Relaxed crystal structures

HfV2S4 (C2/m), relaxed in r2SCAN:
{"group": "I2/m", "cell": {"a": 6.136, "b": 3.613, "c": 11.664, "beta": 90.11}, "sites": [["Hf", "2a", 0, 0, 0], ["V", "4i", 0.9754, 0, 0.2599], ["S", "4i", 0.3406, 0, 0.3663], ["S", "4i", 0.3328, 0, 0.8756]]}

HfV2S4 (C2/m), no spin, relaxed in r2SCAN:
{"group": "I2/m", "cell": {"a": 5.918, "b": 3.332, "c": 11.997, "beta": 92.37}, "sites": [["Hf", "2a", 0, 0, 0], ["V", "4i", 0.9302, 0, 0.2571], ["S", "4i", 0.3369, 0, 0.3564], ["S", "4i", 0.3466, 0, 0.8837]]}

V2O4F (Pmmn), relaxed in r2SCAN:
{"group": "Pmmn", "origin": 2, "cell": {"a": 11.699, "b": 3.646, "c": 4.115}, "sites": [["V", "4f", 0.0897, 0.25, 0.8976], ["O", "4f", 0.102, 0.25, 0.5155], ["O", "4f", 0.9269, 0.25, -0.011], ["F", "2a", 0.25, 0.25, 0.0079]]}

LiV2S4 (C2/m), relaxed in r2SCAN:
{"group": "I2/m", "cell": {"a": 5.899, "b": 3.344, "c": 12.221, "beta": 92.72}, "sites": [["Li", "2a", 0, 0, 0], ["V", "4i", 0.9703, 0, 0.2527], ["S", "4i", 0.3427, 0, 0.3541], ["S", "4i", 0.3413, 0, 0.8727]]}

LiV2S4 (Pnnm), relaxed in r2SCAN:
{"group": "Pnnm", "cell": {"a": 12.854, "b": 5.576, "c": 3.247}, "sites": [["Li", "2a", 0, 0, 0], ["V", "4g", 0.251, -0.0011, 0], ["S", "4g", 0.1368, 0.3314, 0], ["S", "4g", 0.3635, 0.332, 0]]}

NaV2O4 (C2/m), relaxed in r2SCAN:
{"group": "I2/m", "cell": {"a": 4.924, "b": 3.009, "c": 11.375, "beta": 104.94}, "sites": [["Na", "2a", 0, 0, 0], ["V", "4i", 0.4982, 0, 0.2381], ["O", "4i", 0.7867, 0, 0.1609], ["O", "4i", 0.2366, 0, 0.3461]]}

NeV2S4 (C2/m), relaxed in r2SCAN:
{"group": "I2/m", "cell": {"a": 5.651, "b": 3.262, "c": 17.677, "beta": 90.22}, "sites": [["Ne", "2a", 0, 0, 0], ["V", "4i", 0.9994, 0, 0.2499], ["S", "4i", 0.3342, 0, 0.3304], ["S", "4i", 0.3344, 0, 0.8306]]}

V2O4F (C2/c), relaxed in r2SCAN:
{"group": "C2/c", "cell": {"a": 12.09, "b": 4.702, "c": 5.344, "beta": 105.32}, "sites": [["V", "8f", 0.1499, 0.2607, 0.2476], ["F", "4e", 0, 0.102, 0.25], ["O", "8f", 0.3922, 0.067, 0.025], ["O", "8f", 0.2951, 0.4279, 0.3653]]}

NaV2Se4 (Pnnm), relaxed in r2SCAN:
{"group": "Pnnm", "cell": {"a": 15.046, "b": 5.942, "c": 3.445}, "sites": [["Na", "2a", 0, 0, 0], ["V", "4g", 0.2503, 1.0029, 0], ["Se", "4g", 0.1467, 0.3363, 0], ["Se", "4g", 0.3533, 0.3348, 0]]}
